Relaxed surfaces of Ru3Co (P63/mmc)

Miller indices refer to the conventional cell with roughly a = 5.3 Å, c = 4.2 Å. A slab's termination, or an adsorbate's site, needn't be the most stable one. Unless it was free, the lattice is the bulk crystal's, which may come from another functional.

A (0001) slab (12 Co and 36 Ru atoms), relaxed in r2SCAN:
48
Lattice="5.3083 0 0 0 9.1986 0 0 0 24.8819" pbc="T T F"
Ru 0 1.515 7.238
Ru 2.654 6.114 7.238
Co 2.654 1.526 7.276
Ru 1.341 3.828 7.255
Ru 3.968 3.828 7.255
Co 0 6.125 7.276
Ru 1.314 8.427 7.255
Ru 3.995 8.427 7.255
Ru 1.357 0.779 9.282
Ru 3.951 0.779 9.282
Ru 2.654 3.021 9.283
Co 0 3.062 9.296
Ru 1.297 5.378 9.282
Ru 4.011 5.378 9.282
Ru 0 7.621 9.283
Co 2.654 7.661 9.296
Co 2.654 1.531 11.393
Ru 0 1.571 11.383
Ru 1.295 3.819 11.387
Ru 4.013 3.819 11.387
Co 0 6.13 11.393
Ru 2.654 6.17 11.383
Ru 1.359 8.418 11.387
Ru 3.95 8.418 11.387
Ru 1.359 0.78 13.494
Ru 3.95 0.78 13.494
Ru 2.654 3.029 13.499
Co 0 3.069 13.489
Ru 1.295 5.379 13.494
Ru 4.013 5.379 13.494
Ru 0 7.628 13.499
Co 2.654 7.668 13.489
Co 2.654 1.537 15.586
Ru 0 1.578 15.599
Ru 1.297 3.82 15.6
Ru 4.011 3.82 15.6
Co 0 6.136 15.586
Ru 2.654 6.177 15.599
Ru 1.357 8.419 15.6
Ru 3.951 8.419 15.6
Ru 1.314 0.771 17.626
Ru 3.995 0.771 17.626
Co 0 3.073 17.606
Ru 2.654 3.084 17.644
Ru 1.341 5.371 17.626
Ru 3.968 5.371 17.626
Ru 0 7.683 17.644
Co 2.654 7.673 17.606

A (10-10) slab (8 Co and 24 Ru atoms, net moment 1.6 μB), relaxed in r2SCAN:
32
Lattice="4.1848 0 0 0 5.3083 0 0 0 31.2521" pbc="T T F"
Ru 1.046 1.315 7.269
Ru 1.046 3.993 7.269
Co 3.139 0 8.012
Ru 3.139 2.654 7.956
Ru 1.046 0 9.436
Co 1.046 2.654 9.493
Ru 3.139 1.363 10.237
Ru 3.139 3.946 10.237
Ru 1.046 1.35 11.819
Ru 1.046 3.959 11.819
Ru 3.139 0 12.592
Co 3.139 2.654 12.561
Co 1.046 0 14.092
Ru 1.046 2.654 14.06
Ru 3.139 1.296 14.846
Ru 3.139 4.013 14.846
Ru 1.046 1.296 16.406
Ru 1.046 4.013 16.406
Co 3.139 0 17.16
Ru 3.139 2.654 17.192
Ru 1.046 0 18.66
Co 1.046 2.654 18.691
Ru 3.139 1.35 19.433
Ru 3.139 3.959 19.433
Ru 1.046 1.363 21.016
Ru 1.046 3.946 21.016
Ru 3.139 0 21.817
Co 3.139 2.654 21.759
Co 1.046 0 23.24
Ru 1.046 2.654 23.296
Ru 3.139 1.315 23.983
Ru 3.139 3.993 23.983

A (20-21) slab (24 Co and 72 Ru atoms), relaxed in r2SCAN:
96
Lattice="9.9109 0 0 -2.8431 10.2327 0 0 0 24.863" pbc="T T F"
Ru 7.603 2.112 7.273
Ru 2.671 2.185 7.287
Ru 1.988 4.638 7.283
Ru 6.181 7.228 7.273
Ru 1.25 7.302 7.287
Ru 0.566 9.754 7.283
Co 6.927 4.706 7.352
Co 5.506 9.823 7.352
Ru 0.948 0.283 7.536
Ru -0.473 5.399 7.536
Ru 5.899 0.258 7.587
Co 0.207 2.82 7.635
Ru 5.176 2.84 7.589
Ru 4.477 5.374 7.587
Co -1.215 7.936 7.635
Ru 3.755 7.956 7.589
Ru 9.018 1.166 9.198
Ru 8.326 3.666 9.198
Ru 7.596 6.282 9.198
Ru 6.905 8.782 9.198
Ru 4.105 1.144 9.256
Co 3.374 3.708 9.267
Ru 2.684 6.261 9.256
Co 1.952 8.825 9.267
Ru 5.809 4.377 9.531
Ru 4.388 9.493 9.531
Co 6.569 1.842 9.571
Ru 1.615 1.871 9.555
Ru 0.922 4.356 9.555
Ru 0.194 6.987 9.555
Co 5.147 6.958 9.571
Ru -0.5 9.472 9.555
Ru 5.497 0.191 11.24
Ru 4.806 2.682 11.247
Ru 4.076 5.308 11.24
Ru 3.384 7.798 11.247
Ru 0.576 0.158 11.276
Co -0.147 2.716 11.266
Ru -0.846 5.274 11.276
Co -1.568 7.833 11.266
Co 3.034 0.851 11.599
Ru 8 0.878 11.615
Ru 2.303 3.405 11.567
Ru 7.301 3.385 11.611
Co 1.613 5.967 11.599
Ru 6.578 5.994 11.615
Ru 0.882 8.522 11.567
Ru 5.88 8.501 11.611
Ru 1.26 1.707 13.248
Ru -0.161 6.823 13.248
Co 6.226 1.734 13.264
Ru 0.537 4.316 13.252
Ru 5.535 4.296 13.296
Co 4.804 6.85 13.264
Ru -0.884 9.433 13.252
Ru 4.114 9.412 13.296
Ru 3.763 2.393 13.623
Ru 8.684 2.427 13.587
Ru 3.032 5.019 13.616
Co 7.985 4.985 13.597
Ru 2.341 7.51 13.623
Ru 7.263 7.543 13.587
Ru 1.611 10.135 13.616
Co 6.564 10.101 13.597
Co 2.691 0.742 15.292
Ru 7.645 0.714 15.308
Ru 2.029 3.324 15.332
Ru 6.916 3.345 15.308
Ru 6.223 5.83 15.308
Co 1.27 5.859 15.292
Ru 0.608 8.441 15.332
Ru 5.495 8.462 15.308
Ru 5.155 1.44 15.607
Co 4.465 3.993 15.596
Ru 3.733 6.557 15.607
Co 3.043 9.109 15.596
Ru 0.242 1.419 15.665
Ru -0.488 4.035 15.665
Ru -1.179 6.535 15.665
Ru -1.909 9.152 15.665
Co 7.632 4.881 17.228
Co 6.21 9.997 17.228
Ru 3.361 2.327 17.276
Ru 8.312 2.302 17.327
Ru 2.662 4.861 17.274
Ru 1.94 7.443 17.276
Ru 6.89 7.418 17.327
Ru 1.241 9.978 17.274
Co 0.911 2.995 17.511
Co -0.511 8.111 17.511
Ru 6.589 0.399 17.576
Ru 1.657 0.473 17.59
Ru 5.851 3.063 17.58
Ru 5.167 5.515 17.576
Ru 0.236 5.589 17.59
Ru 4.429 8.18 17.58

A (10-11) slab (16 Co and 48 Ru atoms), relaxed in r2SCAN:
64
Lattice="6.7594 0 0 2.5908 9.768 0 0 0 26.2825" pbc="T T F"
Ru 0.329 0.167 7.332
Ru 5.004 5.051 7.332
Co 6.099 2.622 7.358
Co 4.014 7.506 7.358
Ru 4.789 0.634 8.269
Ru 3.765 3.041 8.261
Ru 2.705 5.518 8.269
Ru 8.44 7.925 8.261
Ru 1.433 2.016 8.699
Ru 7.115 4.515 8.72
Ru 6.108 6.9 8.699
Ru 5.031 9.399 8.72
Co 0.123 0.067 9.813
Ru 5.81 2.483 9.755
Co 4.798 4.951 9.813
Ru 3.726 7.367 9.755
Co 3.513 1.507 10.332
Ru 2.489 3.951 10.335
Co 8.188 6.391 10.332
Ru 7.164 8.835 10.335
Ru 1.209 1.922 11.315
Ru 6.901 4.431 11.318
Ru 5.884 6.806 11.315
Ru 4.817 9.315 11.318
Ru 5.594 0.92 11.846
Ru 4.534 3.41 11.841
Ru 3.51 5.804 11.846
Ru 2.45 8.294 11.841
Ru 3.225 1.391 12.883
Co 2.223 3.839 12.905
Ru 7.9 6.275 12.883
Co 6.898 8.723 12.905
Co 0.933 0.401 13.377
Ru 6.69 2.848 13.4
Co 5.608 5.285 13.377
Ru 4.606 7.732 13.4
Ru 5.381 0.829 14.442
Ru 4.321 3.319 14.436
Ru 3.297 5.713 14.442
Ru 2.237 8.203 14.436
Ru 1.947 2.318 14.968
Ru 7.689 4.692 14.964
Ru 6.622 7.202 14.968
Ru 5.605 9.576 14.964
Ru 0.667 0.289 15.948
Ru 5.342 5.173 15.948
Co 6.402 2.733 15.951
Co 4.318 7.617 15.951
Ru 4.105 1.756 16.527
Co 3.033 4.173 16.47
Ru 2.021 6.64 16.527
Co 7.708 9.057 16.47
Ru 1.723 2.224 17.584
Ru 7.475 4.609 17.562
Ru 6.398 7.107 17.584
Ru 5.391 9.493 17.562
Ru 6.15 1.199 18.021
Ru 5.126 3.606 18.014
Ru 4.065 6.083 18.021
Ru 3.042 8.49 18.014
Co 3.817 1.618 18.924
Co 1.732 6.502 18.924
Ru 2.827 4.072 18.95
Ru 7.502 8.956 18.95
